Relaxed structures from a DFT study of Mo substituting for Si at the coincidence interface of tetragonal MoSi2(110) with N-terminated TiN(111)

They can include metastable forms and reference structures, such as a clean host or a free molecule. Learned potentials proposed many of the starting structures, and made any amorphous part.

A periodic cell (Mo27N36Si51Ti27), relaxed in r2SCAN with the first 30 atoms held:
141
Lattice="9.0347 0 0 4.4959 7.8367 0 1.022 0.5919 23.6454" pbc="T T T"
Ti 1.481 0.875 19.153
Ti 4.508 0.895 19.246
Ti 7.517 0.874 19.198
Ti 2.994 3.488 19.2
Ti 5.972 3.499 19.177
Ti 9.009 3.476 19.153
Ti 4.486 6.066 19.177
Ti 10.533 6.091 19.246
Ti 7.482 6.087 19.255
N 4.514 2.606 20.216
N 9.011 5.101 20.225
N 6.029 5.245 20.211
N 12.02 5.245 20.216
N 7.388 7.903 20.225
N 10.524 2.616 20.314
N 10.594 7.89 20.313
N 7.52 2.629 20.369
N 13.536 7.84 20.369
Mo 9.047 1.76 21.849
Si 6.799 3.035 22.034
Si 11.227 3.023 22.005
Si 9.047 4.551 21.963
Si 13.53 7.013 22.034
Si 6.929 8.209 21.963
Si 11.17 8.223 22.036
Mo 4.515 1.828 22.251
Mo 6.718 5.645 22.257
Mo 11.346 5.633 22.251
Si 4.536 4.381 22.397
Si 8.975 6.952 22.472
Si 6.907 0.529 0.715
Si 9.096 1.797 0.659
Mo 6.873 3.11 0.747
Mo 4.589 7.052 0.746
Si 2.351 0.539 0.769
Si 4.614 1.808 0.773
Mo 2.335 3.114 0.82
Si 4.628 4.442 0.823
Si 9.145 4.408 0.769
Si 11.371 5.741 0.772
Mo 9.138 7.054 0.818
Si 6.833 5.72 0.862
Mo 3.485 1.164 3.046
Mo 8.002 1.169 3.022
Si 5.76 2.48 3.015
Si 10.258 2.476 3.034
Si 3.448 3.765 3.041
Si 7.98 3.763 3.028
Mo 5.727 5.085 3.045
Mo 10.244 5.092 3.045
Si 8.008 6.407 3.047
Si 12.519 6.41 3.015
Si 5.703 7.699 3.027
Si 10.241 7.7 3.048
Si 2.361 0.532 5.314
Si 6.89 0.535 5.296
Si 4.595 1.82 5.295
Si 9.108 1.818 5.301
Mo 2.336 3.132 5.296
Mo 6.862 3.129 5.297
Si 4.605 4.438 5.303
Si 9.128 4.441 5.299
Si 6.84 5.736 5.287
Si 11.358 5.737 5.292
Mo 4.588 7.052 5.294
Mo 9.114 7.053 5.296
Mo 3.473 1.18 7.549
Mo 5.718 5.087 7.535
Si 7.983 6.405 7.526
Si 10.243 7.729 7.542
Mo 8.011 1.183 7.588
Si 5.705 2.469 7.598
Si 10.243 2.477 7.611
Si 3.431 3.761 7.559
Si 7.977 3.778 7.569
Mo 10.227 5.089 7.561
Si 12.498 6.4 7.567
Si 5.713 7.7 7.565
Si 4.555 4.422 9.686
Mo 9.13 7.116 9.696
Si 2.416 0.472 9.778
Si 6.837 0.543 9.811
Mo 2.34 3.17 9.829
Mo 6.774 3.157 9.817
Si 9.087 4.578 9.845
Si 6.855 5.745 9.755
Si 11.336 5.784 9.818
Mo 4.617 6.971 9.797
Si 9.036 1.769 9.989
Mo 4.573 1.829 10.634
Mo 1.424 0.956 11.989
Mo 9.031 3.366 11.983
Si 2.984 3.589 12.129
Si 4.532 6.159 12.134
Si 9.12 6.982 12.128
Si 6.113 3.56 12.153
N 4.535 2.738 12.76
N 5.87 5.152 12.991
N 12.229 5.163 12.964
N 7.361 2.724 13.124
N 10.747 2.752 13.109
N 9.047 5.353 13.061
N 13.548 7.654 13.13
N 7.644 7.768 13.071
N 10.395 7.746 13.197
Ti 9.03 1.743 14.116
Ti 6.032 1.642 14.247
Ti 11.936 7.016 14.246
Ti 3.036 1.671 14.297
Ti 7.615 4.426 14.297
Ti 10.481 4.43 14.322
Ti 6.117 7.022 14.263
Ti 4.518 4.38 14.461
Ti 8.98 6.956 14.531
N 7.531 0.875 15.437
N 1.502 0.879 15.462
N 4.521 0.904 15.543
N 3.013 3.49 15.51
N 6.012 3.485 15.507
N 9.03 3.475 15.47
N 4.505 6.077 15.512
N 10.555 6.091 15.548
N 7.48 6.086 15.573
Ti 4.506 2.612 16.745
Ti 7.499 2.604 16.669
Ti 10.547 2.619 16.657
Ti 6.039 5.233 16.728
Ti 10.502 7.826 16.75
Ti 13.513 7.822 16.673
Ti 9.026 5.242 16.757
Ti 12.025 5.22 16.757
Ti 7.52 7.833 16.756
N 2.989 1.748 17.937
N 6.035 1.743 17.945
N 9.013 1.733 17.924
N 7.52 4.336 17.933
N 10.523 4.341 17.941
N 5.986 6.984 17.931
N 12.034 6.988 17.945
N 4.5 4.353 17.963
N 9.012 6.971 18.006

A slab (Mo27N36Si51Ti27, net moment 0.9 μB), relaxed in r2SCAN with the first 30 atoms held:
141
Lattice="9.0347 0 0 4.4959 7.8367 0 0 0 35.65" pbc="T T F"
Ti 1.481 0.875 12.351
Ti 4.508 0.895 12.445
Ti 7.517 0.874 12.396
Ti 2.994 3.488 12.399
Ti 5.972 3.499 12.375
Ti 9.009 3.476 12.351
Ti 4.486 6.066 12.375
Ti 10.533 6.091 12.445
Ti 7.482 6.087 12.453
N 2.892 0.066 13.424
N 4.514 2.606 13.414
N 9.011 5.101 13.424
N 6.029 5.245 13.409
N 12.02 5.245 13.414
N 6.098 0.053 13.511
N 10.524 2.616 13.512
N 0.005 0.003 13.567
N 7.52 2.629 13.567
Mo 9.047 1.76 15.047
Si 2.433 0.372 15.161
Si 6.674 0.386 15.235
Si 2.192 3.023 15.203
Si 6.799 3.035 15.232
Si 9.047 4.551 15.161
Si 4.495 7.013 15.232
Mo 4.515 1.828 15.449
Mo 11.346 5.633 15.449
Mo 6.718 5.645 15.455
Si 4.536 4.381 15.595
Si 8.975 6.952 15.67
Mo 4.51 0.873 5.5
N 3.07 0.043 6.335
N 5.95 0.045 6.336
N 4.506 2.538 6.339
N 1.513 2.606 6.512
N 7.491 2.606 6.514
N 5.993 5.238 6.484
N 12.032 5.237 6.484
N 9.014 5.261 6.518
N 13.523 7.831 6.481
Ti 9.019 1.735 7.247
Ti 4.495 4.372 7.283
Ti 7.497 4.366 7.257
Ti 10.529 4.366 7.258
Ti 5.983 6.967 7.287
Ti 12.031 6.965 7.287
Ti 2.888 1.815 7.511
Ti 6.119 1.811 7.523
Ti 9.01 6.844 7.527
N 1.496 0.868 8.732
N 7.52 0.868 8.731
N 2.999 3.495 8.73
N 6.001 3.497 8.73
N 4.492 6.097 8.7
N 7.504 6.105 8.735
N 10.521 6.104 8.739
N 4.51 0.869 8.79
N 9.018 3.494 8.772
Ti 9.022 0.04 9.881
Ti 7.524 2.617 9.924
Ti 10.514 2.622 9.914
Ti 6.037 5.226 9.883
Ti 9.018 5.225 9.934
Ti 12.002 5.221 9.89
Ti 3.032 0.015 9.967
Ti 6.002 0.016 9.984
Ti 4.506 2.599 9.963
N 9.014 1.736 11.145
N 2.99 1.752 11.141
N 4.495 4.366 11.146
N 7.506 4.361 11.134
N 10.526 4.359 11.137
N 5.99 6.968 11.112
N 12.028 6.971 11.131
N 6.02 1.748 11.155
N 9.011 6.968 11.169
Si 10.126 2.385 17.5
Si 3.379 1.128 17.614
Si 7.934 1.116 17.555
Si 5.643 2.395 17.616
Mo 7.901 3.698 17.59
Si 10.174 4.995 17.613
Si 12.4 6.328 17.615
Mo 5.618 7.638 17.591
Mo 3.366 3.702 17.667
Si 5.655 5.028 17.669
Si 7.862 6.306 17.709
Mo 10.165 7.641 17.661
Si 2.241 0.443 19.865
Si 6.774 0.444 19.887
Mo 4.518 1.745 19.893
Mo 9.035 1.752 19.867
Si 2.259 3.061 19.882
Si 6.791 3.064 19.857
Si 4.485 4.35 19.889
Si 9.014 4.348 19.868
Mo 6.761 5.668 19.894
Mo 11.277 5.675 19.891
Si 4.518 6.99 19.859
Si 9.037 6.987 19.899
Si 3.398 1.106 22.141
Si 7.915 1.105 22.111
Si 5.631 2.401 22.141
Si 10.153 2.396 22.136
Mo 7.896 3.712 22.136
Si 10.168 5.025 22.141
Si 12.4 6.315 22.133
Mo 5.631 7.627 22.138
Mo 3.381 3.715 22.151
Si 5.644 5.021 22.173
Si 7.874 6.314 22.165
Mo 10.147 7.626 22.153
Si 2.269 0.431 24.42
Si 6.775 0.445 24.413
Mo 9.032 1.745 24.357
Mo 4.51 1.767 24.395
Si 2.294 3.074 24.43
Si 6.767 3.058 24.399
Si 9 4.357 24.379
Mo 6.76 5.664 24.438
Mo 11.293 5.655 24.421
Si 4.515 6.974 24.378
Si 9.035 6.995 24.422
Si 4.499 4.358 24.481
Si 10.079 2.371 26.481
Mo 7.897 3.708 26.59
Si 10.05 5.133 26.563
Mo 10.208 7.628 26.573
Mo 5.647 7.664 26.602
Si 3.615 1.098 26.713
Si 7.911 1.112 26.68
Si 5.646 2.439 26.663
Mo 3.306 3.71 26.733
Si 12.481 6.34 26.665
Si 7.888 6.376 26.805
Si 5.648 5.006 26.866
Mo 2.036 1.346 28.465
Mo 9.958 3.623 28.524
Si 11.197 5.743 28.579
Si 7.798 4.88 28.834
Si 6.383 6.662 28.896

A slab (Mo27N36Si51Ti27, net moment 0.4 μB), relaxed in r2SCAN with the first 30 atoms held:
141
Lattice="9.0347 0 0 4.4959 7.8367 0 0 0 35.65" pbc="T T F"
Ti 1.481 0.875 12.351
Ti 4.508 0.895 12.445
Ti 7.517 0.874 12.396
Ti 2.994 3.488 12.399
Ti 5.972 3.499 12.375
Ti 9.009 3.476 12.351
Ti 4.486 6.066 12.375
Ti 10.533 6.091 12.445
Ti 7.482 6.087 12.453
N 2.892 0.066 13.424
N 4.514 2.606 13.414
N 9.011 5.101 13.424
N 6.029 5.245 13.409
N 12.02 5.245 13.414
N 6.098 0.053 13.511
N 10.524 2.616 13.512
N 0.005 0.003 13.567
N 7.52 2.629 13.567
Mo 9.047 1.76 15.047
Si 2.433 0.372 15.161
Si 6.674 0.386 15.235
Si 2.192 3.023 15.203
Si 6.799 3.035 15.232
Si 9.047 4.551 15.161
Si 4.495 7.013 15.232
Mo 4.515 1.828 15.449
Mo 11.346 5.633 15.449
Mo 6.718 5.645 15.455
Si 4.536 4.381 15.595
Si 8.975 6.952 15.67
N 2.998 0.002 6.501
N 6.01 0.002 6.505
N 9.02 0.001 6.502
N 4.497 2.613 6.504
N 7.507 2.613 6.502
N 10.519 2.613 6.5
N 5.995 5.226 6.502
N 9.007 5.226 6.501
N 12.018 5.227 6.504
Ti 2.991 1.741 7.242
Ti 6 1.741 7.247
Ti 9.014 1.741 7.234
Ti 4.49 4.354 7.247
Ti 7.501 4.354 7.242
Ti 10.512 4.355 7.242
Ti 5.989 6.966 7.242
Ti 9 6.966 7.247
Ti 12.01 6.965 7.247
N 1.497 0.873 8.787
N 4.506 0.868 8.789
N 7.514 0.873 8.792
N 2.989 3.485 8.782
N 6.004 3.486 8.78
N 9.016 3.49 8.787
N 4.491 6.099 8.78
N 7.51 6.104 8.783
N 10.509 6.103 8.789
Ti 3.012 0.008 9.9
Ti 6.017 0.006 9.921
Ti 9.022 0 9.893
Ti 4.508 2.617 9.909
Ti 7.507 2.615 9.893
Ti 10.533 2.622 9.878
Ti 6.01 5.234 9.899
Ti 9.019 5.235 9.9
Ti 12.027 5.234 9.91
N 2.994 1.748 11.124
N 6.013 1.745 11.139
N 9.014 1.742 11.129
N 7.511 4.358 11.121
N 10.519 4.354 11.124
N 5.997 6.973 11.121
N 12.019 6.974 11.139
N 4.494 4.357 11.151
N 9.01 6.972 11.154
Si 10.126 2.385 17.5
Si 3.378 1.129 17.614
Si 7.934 1.116 17.558
Si 5.643 2.396 17.616
Mo 7.9 3.698 17.589
Si 10.173 4.994 17.614
Si 12.4 6.328 17.616
Mo 5.618 7.639 17.589
Mo 3.365 3.703 17.666
Si 5.654 5.029 17.669
Si 7.862 6.307 17.71
Mo 10.166 7.642 17.658
Si 2.241 0.445 19.864
Si 6.775 0.445 19.889
Mo 4.518 1.745 19.888
Mo 9.034 1.753 19.867
Si 2.259 3.062 19.887
Si 6.789 3.064 19.859
Si 9.014 4.348 19.867
Si 4.484 4.35 19.886
Mo 6.76 5.669 19.894
Mo 11.275 5.675 19.888
Si 4.515 6.991 19.86
Si 9.036 6.987 19.9
Si 3.397 1.107 22.135
Si 7.917 1.107 22.121
Si 5.632 2.405 22.141
Si 10.149 2.4 22.141
Mo 3.378 3.711 22.145
Mo 7.896 3.708 22.14
Si 10.163 5.022 22.136
Si 12.399 6.311 22.137
Mo 5.627 7.632 22.139
Mo 10.148 7.63 22.145
Si 5.639 5.019 22.169
Si 7.875 6.316 22.167
Si 2.263 0.439 24.422
Si 6.778 0.451 24.408
Mo 4.511 1.763 24.384
Mo 9.036 1.761 24.395
Si 2.261 3.065 24.407
Si 6.767 3.078 24.408
Si 8.991 4.357 24.407
Mo 6.768 5.678 24.41
Mo 11.28 5.66 24.398
Si 4.536 6.983 24.37
Si 9.039 6.991 24.404
Si 4.522 4.377 24.521
Si 12.496 6.353 26.548
Si 3.544 1.04 26.625
Si 10.065 2.321 26.622
Si 5.638 2.44 26.628
Si 10.08 5.116 26.587
Mo 5.638 7.611 26.622
Mo 10.195 7.625 26.56
Si 7.896 1.105 26.684
Mo 3.338 3.715 26.664
Mo 7.863 3.717 26.666
Si 7.86 6.329 26.734
Mo 5.555 4.992 27.512
Mo 2.359 1.648 28.606
Mo 10.037 3.746 28.617
Si 11.419 5.768 28.611
Si 7.764 4.898 28.933
Si 6.593 6.935 28.901
Si 3.711 3.706 29.16
